Relaxed structures: Fm-3m ZrN(100) on I4/mmm Sr4As2O(001)

9 cells of ZrN(100) on 4 of Sr4As2O(001), with [01-1] along [010]; the film is strained by −0.4% and −0.4% in the plane and +0.4% along its normal. The learned potential PET-MAD placed the film on the substrate, for up to three pairs of terminations. DFT then relaxed up to 6 Å on each side of the interface, with the rest of the substrate held and the rest of the film rigid, and the same atoms of each slab alone.

The interface (24 As, 54 N, 12 O, 48 Sr and 54 Zr atoms), relaxed in r2SCAN+rVV10:
192
Lattice="9.6777 0 0 0 9.6777 0 0 0 50.4" pbc="T T F"
Sr 0.001 0.007 7.176
Sr 4.84 0.007 7.176
Sr 0.001 4.846 7.176
Sr 4.84 4.846 7.176
As 2.416 2.415 7.71
As 7.254 2.415 7.71
As 2.416 7.254 7.71
As 7.254 7.254 7.71
O 0 4.838 9.78
O 4.838 4.838 9.78
O 0 9.676 9.78
O 4.838 9.676 9.78
Sr 2.418 0 9.907
Sr 7.257 0 9.907
Sr 4.836 2.42 9.909
Sr 9.675 2.42 9.909
Sr 2.418 4.838 9.907
Sr 7.257 4.838 9.907
Sr 4.836 7.259 9.909
Sr 9.675 7.259 9.909
As 2.419 2.419 12.165
As 7.258 2.419 12.165
As 2.419 7.258 12.165
As 7.258 7.258 12.165
Sr 0 0 12.775
Sr 4.839 0 12.775
Sr 0 4.839 12.775
Sr 4.839 4.839 12.775
Sr 2.419 2.419 15.277
Sr 7.258 2.419 15.277
Sr 2.419 7.258 15.277
Sr 7.258 7.258 15.277
As 0 0 15.887
As 4.839 0 15.887
As 0 4.839 15.887
As 4.839 4.839 15.887
Sr 2.419 0 18.102
Sr 7.258 0 18.102
Sr 0 2.419 18.102
O 2.419 2.419 18.102
Sr 4.839 2.419 18.102
O 7.258 2.419 18.102
Sr 2.419 4.839 18.102
Sr 7.258 4.839 18.102
Sr 0 7.258 18.102
O 2.419 7.258 18.102
Sr 4.839 7.258 18.102
O 7.258 7.258 18.102
As 0 0 20.316
As 4.839 0 20.316
As 0 4.839 20.316
As 4.839 4.839 20.316
Sr 2.419 2.419 20.926
Sr 7.258 2.419 20.926
Sr 2.419 7.258 20.926
Sr 7.258 7.258 20.926
Sr 0 0 23.428
Sr 4.839 0 23.428
Sr 0 4.839 23.428
Sr 4.839 4.839 23.428
As 2.419 2.419 24.038
As 7.258 2.419 24.038
As 2.419 7.258 24.038
As 7.258 7.258 24.038
Sr 4.883 2.42 26.137
Sr 9.633 2.42 26.138
Sr 2.42 4.885 26.137
Sr 2.42 9.633 26.137
O 0.012 0.013 26.229
O 4.827 0.013 26.229
O 0.012 4.827 26.229
O 4.827 4.827 26.228
Sr 7.258 4.876 26.346
Sr 4.876 7.259 26.346
Sr 9.641 7.259 26.346
Sr 7.259 9.642 26.346
As 2.42 2.42 28.397
As 7.258 2.42 28.548
As 2.42 7.259 28.548
As 7.258 7.259 28.566
Sr 0.216 0.217 28.939
Sr 4.625 0.217 28.939
Sr 0.216 4.625 28.939
Sr 4.624 4.625 28.939
N 0.775 0.778 31.523
N 4.066 0.778 31.523
Zr 2.42 2.423 31.49
N 0.775 4.069 31.522
N 4.066 4.069 31.522
N 7.26 0.774 31.731
Zr 5.709 2.423 31.708
Zr 8.811 2.423 31.709
N 7.26 4.072 31.731
Zr 2.421 5.711 31.708
N 0.772 7.262 31.731
N 4.07 7.263 31.731
Zr 2.421 8.813 31.709
Zr 5.691 5.694 31.855
Zr 8.828 5.694 31.856
N 7.26 7.262 31.858
Zr 5.691 8.831 31.856
Zr 8.828 8.831 31.857
Zr 0.837 0.84 33.914
Zr 4.004 0.84 33.914
N 2.421 2.424 33.891
N 5.632 2.424 33.924
N 8.887 2.424 33.924
Zr 0.838 4.007 33.913
Zr 4.005 4.007 33.913
N 2.421 5.635 33.924
N 2.421 8.89 33.924
Zr 7.26 0.846 34.021
Zr 7.26 4.001 34.021
N 5.639 5.641 33.976
N 8.881 5.641 33.976
Zr 0.844 7.262 34.021
Zr 3.999 7.262 34.021
N 5.639 8.884 33.976
N 8.881 8.883 33.977
Zr 7.26 7.262 34.092
N 0.808 0.811 36.255
N 4.034 0.811 36.255
N 7.26 0.811 36.255
Zr 2.421 2.424 36.255
Zr 5.647 2.424 36.255
Zr 8.873 2.424 36.255
N 0.808 4.037 36.255
N 4.034 4.037 36.255
N 7.26 4.037 36.255
Zr 2.421 5.649 36.255
Zr 5.647 5.649 36.255
Zr 8.873 5.649 36.255
N 0.808 7.263 36.255
N 4.034 7.263 36.255
N 7.26 7.263 36.255
Zr 2.421 8.875 36.255
Zr 5.647 8.875 36.255
Zr 8.873 8.875 36.255
Zr 0.808 0.811 38.554
Zr 4.034 0.811 38.554
Zr 7.26 0.811 38.554
N 2.421 2.424 38.554
N 5.647 2.424 38.554
N 8.873 2.424 38.554
Zr 0.808 4.037 38.554
Zr 4.034 4.037 38.554
Zr 7.26 4.037 38.554
N 2.421 5.649 38.554
N 5.647 5.649 38.554
N 8.873 5.649 38.554
Zr 0.808 7.263 38.554
Zr 4.034 7.263 38.554
Zr 7.26 7.263 38.554
N 2.421 8.875 38.554
N 5.647 8.875 38.554
N 8.873 8.875 38.554
Zr 2.421 2.422 40.833
Zr 5.646 2.422 40.833
Zr 8.872 2.422 40.833
Zr 2.421 5.648 40.833
Zr 5.646 5.648 40.833
Zr 8.872 5.648 40.833
Zr 2.421 8.874 40.833
Zr 5.646 8.874 40.833
Zr 8.872 8.874 40.833
N 0.81 0.81 40.865
N 4.036 0.81 40.865
N 7.262 0.81 40.865
N 0.81 4.036 40.865
N 4.036 4.036 40.865
N 7.262 4.036 40.865
N 0.81 7.262 40.865
N 4.036 7.262 40.865
N 7.262 7.262 40.865
Zr 0.81 0.811 43.021
Zr 4.035 0.811 43.021
Zr 7.261 0.811 43.021
Zr 0.81 4.037 43.021
Zr 4.035 4.037 43.021
Zr 7.261 4.037 43.021
Zr 0.81 7.263 43.021
Zr 4.035 7.263 43.021
Zr 7.261 7.263 43.021
N 2.425 2.425 43.227
N 5.651 2.425 43.227
N 8.877 2.425 43.227
N 2.425 5.651 43.227
N 5.651 5.651 43.227
N 8.877 5.651 43.227
N 2.425 8.877 43.227
N 5.651 8.877 43.227
N 8.877 8.877 43.227

The strained slab of Fm-3m ZrN(100) alone (54 N and 54 Zr atoms), relaxed in r2SCAN+rVV10:
108
Lattice="9.6777 0 0 0 9.6777 0 0 0 25.6" pbc="T T F"
N 0.807 0.811 7.037
N 4.033 0.811 7.037
N 7.259 0.811 7.037
N 0.807 4.037 7.037
N 4.033 4.037 7.037
N 7.259 4.037 7.037
N 0.807 7.263 7.037
N 4.033 7.263 7.037
N 7.259 7.263 7.037
Zr 2.42 2.424 7.204
Zr 5.646 2.425 7.204
Zr 8.872 2.424 7.204
Zr 2.42 5.65 7.204
Zr 5.646 5.65 7.204
Zr 8.872 5.65 7.204
Zr 2.42 8.876 7.204
Zr 5.646 8.876 7.204
Zr 8.872 8.876 7.204
N 2.421 2.425 9.343
N 5.646 2.424 9.343
N 8.872 2.425 9.343
N 2.42 5.651 9.343
N 5.646 5.65 9.343
N 8.872 5.65 9.343
N 2.421 8.876 9.343
N 5.646 8.877 9.343
N 8.872 8.876 9.343
Zr 0.807 0.812 9.413
Zr 4.033 0.812 9.413
Zr 7.26 0.811 9.413
Zr 0.808 4.037 9.413
Zr 4.033 4.037 9.413
Zr 7.259 4.038 9.413
Zr 0.807 7.263 9.413
Zr 4.034 7.263 9.413
Zr 7.259 7.263 9.413
N 0.807 0.812 11.651
N 4.033 0.812 11.651
N 7.259 0.812 11.651
Zr 2.42 2.425 11.651
Zr 5.646 2.425 11.651
Zr 8.872 2.425 11.651
N 0.807 4.037 11.651
N 4.033 4.037 11.651
N 7.259 4.037 11.651
Zr 2.42 5.65 11.651
Zr 5.646 5.65 11.651
Zr 8.872 5.65 11.651
N 0.807 7.263 11.651
N 4.033 7.263 11.651
N 7.259 7.263 11.651
Zr 2.42 8.876 11.651
Zr 5.646 8.876 11.651
Zr 8.872 8.876 11.651
Zr 0.807 0.812 13.95
Zr 4.033 0.812 13.95
Zr 7.259 0.812 13.95
N 2.42 2.425 13.95
N 5.646 2.425 13.95
N 8.872 2.425 13.95
Zr 0.807 4.037 13.95
Zr 4.033 4.037 13.95
Zr 7.259 4.037 13.95
N 2.42 5.65 13.95
N 5.646 5.65 13.95
N 8.872 5.65 13.95
Zr 0.807 7.263 13.95
Zr 4.033 7.263 13.95
Zr 7.259 7.263 13.95
N 2.42 8.876 13.95
N 5.646 8.876 13.95
N 8.872 8.876 13.95
Zr 2.42 2.423 16.228
Zr 5.646 2.423 16.228
Zr 8.872 2.423 16.228
Zr 2.42 5.649 16.228
Zr 5.646 5.649 16.228
Zr 8.872 5.649 16.228
Zr 2.42 8.875 16.228
Zr 5.646 8.875 16.228
Zr 8.872 8.875 16.228
N 0.809 0.811 16.261
N 4.035 0.811 16.261
N 7.261 0.811 16.261
N 0.809 4.037 16.261
N 4.035 4.037 16.261
N 7.261 4.037 16.261
N 0.809 7.263 16.261
N 4.035 7.263 16.261
N 7.261 7.263 16.261
Zr 0.809 0.812 18.417
Zr 4.035 0.812 18.417
Zr 7.261 0.812 18.417
Zr 0.809 4.038 18.417
Zr 4.035 4.038 18.417
Zr 7.261 4.038 18.417
Zr 0.809 7.264 18.417
Zr 4.035 7.264 18.417
Zr 7.261 7.264 18.417
N 2.424 2.426 18.622
N 5.65 2.426 18.622
N 8.876 2.426 18.622
N 2.424 5.652 18.622
N 5.65 5.652 18.622
N 8.876 5.652 18.622
N 2.424 8.877 18.622
N 5.65 8.877 18.622
N 8.876 8.877 18.622
